Relaxed structures from a DFT study of gaseous Mo(NtBu)Me2; name: (tert-butylimido)dimethylmolybdenum

They can include metastable forms and fragments. An ion may have rearranged or come apart. Learned potentials proposed many of the starting structures.

The neutral form of Mo(NtBu)Me2 (6 C, 15 H, 1 Mo and 1 N atoms, triplet), relaxed in ωB97X-D3(BJ):
23
pbc="F F F"
Mo -0.66 -0.989 1.234
C 1.636 0.003 -1.803
C 0.65 0.804 -0.941
C 1.318 2.075 -0.4
C -0.608 1.155 -1.746
N 0.29 -0.024 0.194
H 1.164 -0.922 -2.167
H 2.526 -0.27 -1.216
H 1.955 0.599 -2.673
H 0.622 2.63 0.247
H 1.621 2.733 -1.231
H 2.21 1.818 0.191
H -1.096 0.239 -2.113
H -0.356 1.789 -2.612
H -1.327 1.7 -1.113
C -2.738 -1.459 0.915
H -3.122 -1 -0.013
H -3.373 -1.094 1.746
H -2.903 -2.551 0.831
C 0.423 -1.696 2.921
H -0.302 -2.294 3.512
H 1.269 -2.355 2.663
H 0.804 -0.892 3.574

The cation of Mo(NtBu)Me2 (6 C, 15 H, 1 Mo and 1 N atoms, charge +1, doublet), relaxed in ωB97X-D3(BJ):
23
pbc="F F F"
Mo -0.795 -0.423 1.817
C 1.537 -0.125 -1.164
C 0.481 0.886 -0.701
C 1.106 2.238 -0.34
C -0.651 1.035 -1.723
N -0.114 0.344 0.519
H 1.079 -1.101 -1.383
H 2.319 -0.257 -0.401
H 2.013 0.247 -2.083
H 0.344 2.939 0.032
H 1.565 2.674 -1.24
H 1.89 2.12 0.423
H -1.118 0.062 -1.939
H -0.24 1.434 -2.661
H -1.422 1.731 -1.361
C -2.489 -1.2 0.947
H -2.347 -1.732 -0.004
H -3.221 -0.383 0.797
H -2.887 -1.911 1.701
C 0.562 -1.938 2.116
H 0.041 -2.656 2.782
H 0.91 -2.468 1.218
H 1.438 -1.52 2.649

The anion of Mo(NtBu)Me2 (6 C, 15 H, 1 Mo and 1 N atoms, charge -1, doublet), relaxed in ωB97X-D3(BJ):
23
pbc="F F F"
Mo -0.705 -0.632 1.463
C -0.118 1.853 -1.564
C 0.539 0.511 -1.202
C 2.04 0.721 -0.935
C 0.353 -0.491 -2.354
N -0.091 -0.011 -0.025
H 0.343 2.3 -2.464
H -0.015 2.555 -0.72
H -1.194 1.705 -1.747
H 2.563 1.119 -1.824
H 2.501 -0.237 -0.646
H 2.172 1.424 -0.097
H 0.787 -1.463 -2.072
H -0.721 -0.645 -2.544
H 0.835 -0.135 -3.283
C -2.766 -1.309 1.501
H -2.801 -2.381 1.793
H -3.336 -0.727 2.256
H -3.293 -1.209 0.536
C 0.558 -0.721 3.233
H 0.121 -0.11 4.051
H 1.582 -0.349 3.052
H 0.644 -1.769 3.59
